Relaxed structures: amorphous Co66Nb19Ni15

A learned potential made each cell by melting and quenching, and DFT then relaxed it at 0 K.

A cell of the glass, with its volume free (Co65Nb19Ni15), relaxed in r2SCAN:
99
Lattice="10.6325 0 0 0 10.6325 0 0 0 10.6325" pbc="T T T"
Co 10.216 10.258 0.048
Nb 5.374 0.695 0.148
Ni 4.921 3.251 0.057
Co 0.127 7.767 0.167
Co 7.199 2.509 0.252
Co 8.627 4.397 0.534
Co 4.225 9.056 0.493
Co 8.069 9.808 0.672
Co 9.295 1.686 0.761
Co 5.483 6.897 0.843
Nb 8.023 7.169 0.753
Co 10.353 5.744 1.212
Co 0.993 1.813 1.325
Nb 1.69 9.384 1.414
Ni 1.768 4.356 1.462
Co 6.613 4.685 1.629
Co 3.292 2.267 1.808
Ni 1.861 6.736 1.835
Co 6.151 9.114 1.8
Nb 4.129 4.883 1.938
Co 10.272 3.577 2.074
Co 3.931 0.026 2.202
Co 9.842 10.027 2.242
Co 7.631 0.641 2.351
Co 8.125 3.038 2.489
Co 10.298 7.718 2.529
Nb 5.684 2.434 2.633
Nb 3.961 7.792 2.702
Co 6.454 6.612 2.911
Ni 8.645 5.703 2.99
Co 8.107 8.357 3.036
Ni 1.691 0.539 3.163
Co 9.946 1.428 3.266
Ni 0.355 5.549 3.636
Co 5.765 0.092 3.669
Nb 1.631 3.064 3.706
Co 2.668 5.712 3.999
Co 1.573 7.966 4.042
Co 3.659 1.397 4.237
Co 6.933 4.324 4.189
Co 5.887 8.468 4.181
Ni 9.583 3.594 4.311
Co 4.257 3.676 4.338
Co 3.32 9.637 4.3
Co 0.181 9.818 4.379
Co 7.793 1.878 4.489
Co 5.057 5.91 4.55
Co 9.674 7.579 4.768
Nb 8.356 10.138 4.753
Co 1.778 0.489 5.502
Co 9.236 5.418 5.567
Nb 7.179 7.065 5.747
Co 0.941 4.13 5.77
Nb 4.025 7.79 5.819
Nb 10.262 1.726 5.915
Nb 5.722 1.914 5.883
Co 6.107 9.996 5.885
Nb 1.078 6.562 6.105
Co 8.017 3.411 6.241
Co 3.417 5.195 6.179
Co 5.796 4.338 6.303
Co 3.943 0.05 6.452
Nb 2.823 2.653 6.495
Co 2.111 9.001 6.685
Nb 10.427 9.294 6.789
Ni 7.913 1.048 6.907
Ni 9.228 7.142 7.266
Co 5.282 6.157 7.485
Ni 5.663 8.504 7.54
Co 7.881 9.327 7.457
Co 7.762 5.162 7.635
Co 10.235 4.924 7.686
Co 1.881 0.733 7.89
Co 0.632 2.828 7.919
Co 1.993 4.741 8.025
Ni 2.956 6.934 7.97
Co 5.945 0.18 8.13
Co 4.356 3.941 8.203
Co 9.895 0.457 8.255
Co 6.349 2.557 8.52
Co 0.677 7.3 8.505
Co 4.137 1.572 8.563
Co 7.253 7.206 8.714
Nb 3.643 9.538 8.733
Nb 8.847 2.879 8.761
Ni 1.136 9.472 9.149
Co 9.183 8.664 9.279
Co 7.87 0.51 9.391
Ni 4.835 7.373 9.409
Co 9.344 5.97 9.506
Nb 6.415 4.99 9.733
Co 0.602 1.404 9.752
Co 6.431 9.101 9.845
Nb 2.551 3.068 9.989
Co 3.663 5.427 9.996
Ni 1.267 5.674 10.061
Co 0.043 3.698 10.291
Ni 2.539 7.649 10.271
Co 2.688 0.488 10.463

A cell of the glass, with its volume free (Co67Nb19Ni15), relaxed in r2SCAN:
101
Lattice="10.7111 0 0 0 10.7111 0 0 0 10.7111" pbc="T T T"
Co 7.911 2.168 0.012
Ni 2.567 5.298 0.024
Co 8.822 8.263 0.13
Ni 0.33 9.345 0.118
Co 2.355 10.706 0.077
Co 7.01 6.592 0.399
Co 4.29 3.623 0.484
Ni 6.734 4.194 0.748
Co 2.579 8.107 0.724
Co 0.46 4.134 0.833
Co 10.493 1.088 0.927
Nb 6.58 10.097 0.871
Co 5.864 1.894 1.09
Co 9.349 5.962 1.115
Co 5.247 7.9 1.287
Co 4.118 9.991 1.551
Co 9.311 9.839 1.802
Nb 9.2 3.363 1.986
Co 2.537 3.928 2.03
Co 1.452 6 2.035
Ni 8.087 1.138 2.086
Nb 4.846 5.526 2.089
Nb 3.404 1.627 2.205
Nb 0.22 8.012 2.345
Nb 1.542 10.272 2.346
Nb 7.861 7.811 2.533
Co 0.887 2.242 2.598
Co 7.419 5.384 2.675
Ni 6.797 3.08 2.987
Co 5.821 0.898 3.201
Nb 3.258 7.78 3.316
Co 5.712 9.18 3.296
Co 9.711 5.975 3.359
Co 10.081 0.604 3.505
Co 4.562 3.518 3.607
Co 0.504 4.306 3.684
Co 7.883 10.118 3.668
Co 5.927 6.976 3.945
Co 3.663 10.154 3.893
Co 2.725 5.284 3.971
Co 8.668 4.049 4.295
Co 2.317 3.029 4.39
Ni 9.607 8.248 4.442
Co 8.12 1.582 4.471
Co 0.955 6.706 4.536
Co 1.668 0.791 4.623
Ni 1.313 9.168 4.733
Ni 4.063 1.49 4.88
Co 6.399 4.699 4.896
Co 8.002 6.412 4.93
Co 4.432 5.894 5.238
Co 6.138 2.398 5.322
Co 5.866 10.635 5.293
Nb 10.602 2.431 5.392
Co 7.243 8.689 5.388
Co 4.784 8.435 5.452
Co 10.023 5.411 5.709
Nb 9.534 10.187 5.891
Co 4.136 3.671 5.96
Co 2.731 7.264 6.083
Co 8.184 3.081 6.293
Nb 3.324 10.224 6.4
Co 2.496 2.055 6.528
Nb 1.686 4.779 6.526
Co 0.581 7.905 6.624
Co 8.979 7.545 6.72
Ni 7.383 0.823 6.867
Nb 6.292 6.92 7.035
Ni 0.956 10.675 6.992
Co 8.098 5.212 7.218
Co 6.046 3.909 7.295
Co 4.915 1.604 7.37
Co 5.678 9.761 7.497
Ni 10.031 3.786 7.601
Ni 4.186 5.59 7.556
Co 9.632 1.271 7.668
Ni 4.127 8.042 7.849
Co 7.911 9.357 7.81
Co 10.399 6.144 7.991
Co 1.048 2.35 8.1
Co 2.153 6.463 8.432
Co 7.866 2.558 8.478
Co 10.149 8.956 8.466
Co 2.829 0.813 8.575
Nb 3.467 3.537 8.749
Co 8.347 7.09 8.932
Nb 1.978 8.966 8.851
Co 6.345 0.544 9.193
Ni 0.953 4.44 9.191
Co 6.302 5.307 9.186
Ni 0.529 0.45 9.314
Co 5.873 2.96 9.542
Co 6.385 8.337 9.455
Co 10.079 2.562 9.849
Nb 8.807 4.71 9.798
Nb 4.337 6.727 9.946
Co 4.392 9.552 9.872
Nb 8.807 10.663 9.919
Co 4.278 1.247 10.27
Nb 0.375 6.814 10.305
Co 1.809 2.386 10.573

A cell of the glass, with its volume free (Co65Nb19Ni15), relaxed in r2SCAN:
99
Lattice="10.6439 0 0 0 10.6439 0 0 0 10.6439" pbc="T T T"
Co 6.087 8.37 0.024
Nb 8.717 7.093 0.107
Ni 8.633 1.415 0.243
Co 7.878 4.318 0.267
Co 5.253 4.705 0.449
Co 10.132 3.331 0.648
Co 2.93 5.178 0.563
Co 6.36 2.336 0.661
Nb 9.685 9.804 0.842
Co 4.417 0.782 0.931
Co 6.788 0.001 1.052
Co 0.327 5.577 1.171
Co 2.039 2.142 1.277
Nb 2.04 9.946 1.268
Co 3.881 7.366 1.541
Co 6.394 6.467 1.6
Co 4.918 9.423 1.864
Co 10.48 1.305 2.089
Co 1.696 7.249 2.059
Nb 4.242 2.98 2.192
Co 8.496 2.857 2.273
Ni 8.748 5.629 2.304
Co 10.112 7.836 2.282
Co 6.704 4.158 2.406
Co 2.095 4.668 2.592
Co 8.217 0.622 2.738
Nb 7.509 8.529 2.707
Co 0.002 3.704 2.819
Ni 4.569 5.356 2.782
Co 3.421 0.595 3.045
Co 5.968 1.232 3.133
Co 3.049 8.855 3.33
Co 5.164 7.609 3.521
Co 1.153 0.045 3.642
Co 1.806 2.308 3.566
Co 0.304 5.92 3.603
Co 9.608 9.807 3.897
Ni 6.97 6.03 4.024
Co 2.87 6.521 3.989
Co 5.052 9.975 4.203
Co 10.161 1.805 4.378
Ni 5.643 3.528 4.395
Ni 9.043 7.29 4.366
Ni 7.772 2.283 4.526
Nb 8.946 4.49 4.623
Nb 0.943 8.3 4.63
Nb 3.212 4.076 4.748
Ni 7.297 10.345 4.823
Co 4.147 1.634 5.024
Co 0.757 4.024 5.145
Co 4.986 5.86 5.202
Co 2.835 10.259 5.256
Co 1.96 1.706 5.82
Nb 3.743 8.045 5.825
Nb 6.537 8.176 5.796
Co 0.198 6.277 5.983
Co 8.853 0.745 6.138
Co 0.464 10.555 6.053
Co 6.785 4.48 6.184
Nb 6.258 1.738 6.408
Co 2.586 5.884 6.413
Co 8.198 6.251 6.388
Nb 9.251 8.735 6.404
Co 10.507 2.344 6.637
Ni 4.932 10.367 6.578
Co 4.538 3.822 6.762
Co 8.342 3.049 7.046
Ni 2.054 3.635 7.202
Co 10.28 4.473 7.343
Ni 0.96 8.264 7.446
Ni 7.208 10.095 7.44
Nb 5.472 6.155 7.592
Co 3.776 1.907 7.824
Nb 2.781 10.043 7.795
Co 9.786 6.687 8.109
Co 1.295 1.44 8.178
Ni 5.263 8.654 8.235
Co 1.339 5.799 8.326
Ni 3.154 7.4 8.252
Co 7.579 7.734 8.348
Co 8.076 5.052 8.42
Nb 9.698 0.288 8.461
Co 7.522 1.552 8.769
Ni 3.616 4.856 8.816
Nb 6.028 3.5 8.883
Co 9.622 2.819 9.049
Nb 5.369 0.427 9.24
Co 9.802 8.644 9.167
Co 1.131 9.816 9.577
Nb 1.564 3.525 9.692
Co 10.071 5.11 9.774
Co 7.722 9.744 9.802
Co 2.772 0.934 9.922
Co 6.614 6.105 9.863
Co 4.427 6.823 10.076
Co 3.678 9.127 10.146
Nb 1.271 7.471 10.161
Co 3.992 2.85 10.278
Co 0.411 1.278 10.45

A cell of the glass, with its volume free (Co67Nb19Ni15), relaxed in r2SCAN:
101
Lattice="10.7018 0 0 0 10.7018 0 0 0 10.7018" pbc="T T T"
Co 0.316 7.605 0.072
Nb 4.61 2.006 0.191
Co 5.443 4.522 0.165
Co 7.004 2.813 0.418
Co 7.962 5.103 0.379
Co 4.04 6.252 0.502
Ni 8.727 1.169 0.591
Ni 2.683 8.387 0.586
Ni 6.298 0 0.734
Co 1.83 5.845 0.939
Co 9.478 3.457 1.144
Co 7.814 7.58 1.085
Co 2.309 1.792 1.167
Nb 5.246 8.42 1.229
Co 1.035 3.754 1.286
Co 3.686 10.498 1.345
Ni 3.436 3.979 1.672
Co 0.186 1.609 1.925
Nb 9.833 5.87 1.88
Co 6.265 6.055 1.932
Co 1.324 10.064 1.892
Ni 9.835 8.47 1.956
Co 5.722 3.719 2.363
Co 1.304 7.534 2.371
Co 9.455 10.645 2.486
Nb 6.787 1.459 2.638
Co 4.294 1.826 2.624
Co 7.452 9.406 2.564
Co 7.885 4.345 2.779
Ni 3.236 8.651 2.984
Nb 3.844 6.103 3.058
Co 9.047 2.395 3.209
Co 1.449 5.322 3.163
Ni 5.165 10.113 3.185
Co 2.011 2.886 3.364
Ni 7.959 6.937 3.593
Co 5.606 7.715 3.703
Nb 2.738 0.523 3.819
Co 10.61 3.906 4.024
Co 10.354 6.804 4.125
Co 0.178 1.017 4.191
Ni 6.075 5.185 4.227
Co 9.083 8.989 4.25
Nb 0.76 9.106 4.255
Co 8.329 0.567 4.446
Nb 4.477 3.213 4.677
Co 2.168 7.082 4.775
Co 5.668 0.806 4.935
Co 7.125 2.801 4.909
Co 2.438 4.508 5.101
Nb 8.456 4.936 5.234
Nb 6.919 9.286 5.337
Nb 3.852 9.007 5.417
Ni 9.484 2.476 5.664
Co 6.68 6.896 5.714
Nb 4.235 5.969 6.015
Co 1.69 10.639 5.964
Nb 1.47 2.423 6.106
Nb 0.49 5.598 6.078
Ni 3.703 1.073 6.172
Nb 9.197 7.63 6.408
Nb 9.897 10.605 6.431
Co 7.62 0.875 6.621
Co 6.219 4.508 6.725
Co 1.026 8.644 6.849
Co 5.718 2.16 6.877
Co 3.773 3.489 7.164
Co 5.496 10.474 7.312
Co 2.773 7.313 7.415
Co 5.213 8.18 7.401
Co 7.971 3 7.463
Co 2.086 4.861 7.827
Co 9.119 5.157 7.774
Co 7.881 9.418 7.848
Co 3.184 9.867 7.762
Ni 10.478 2.83 7.885
Co 6.912 6.732 7.875
Ni 0.973 0.481 8.225
Co 0.343 6.879 8.306
Co 3.952 1.355 8.468
Co 4.594 5.626 8.629
Co 10.092 9.144 8.618
Co 9.31 0.764 8.875
Ni 2.005 2.602 8.914
Co 5.458 3.247 8.867
Co 7.124 4.75 8.999
Nb 6.854 0.918 9.182
Ni 1.659 8.844 9.189
Co 4.11 7.906 9.367
Co 2.267 6.496 9.542
Nb 8.768 7.111 9.522
Co 8.773 3.082 9.619
Co 6.475 8.853 9.574
Nb 0.164 4.709 9.696
Co 4.519 10.14 9.814
Co 3.117 4.258 10.021
Co 2.343 0.267 10.135
Co 6.187 6.633 10.203
Co 0.194 1.97 10.253
Co 10.695 10.307 10.643
Co 8.457 9.563 10.659
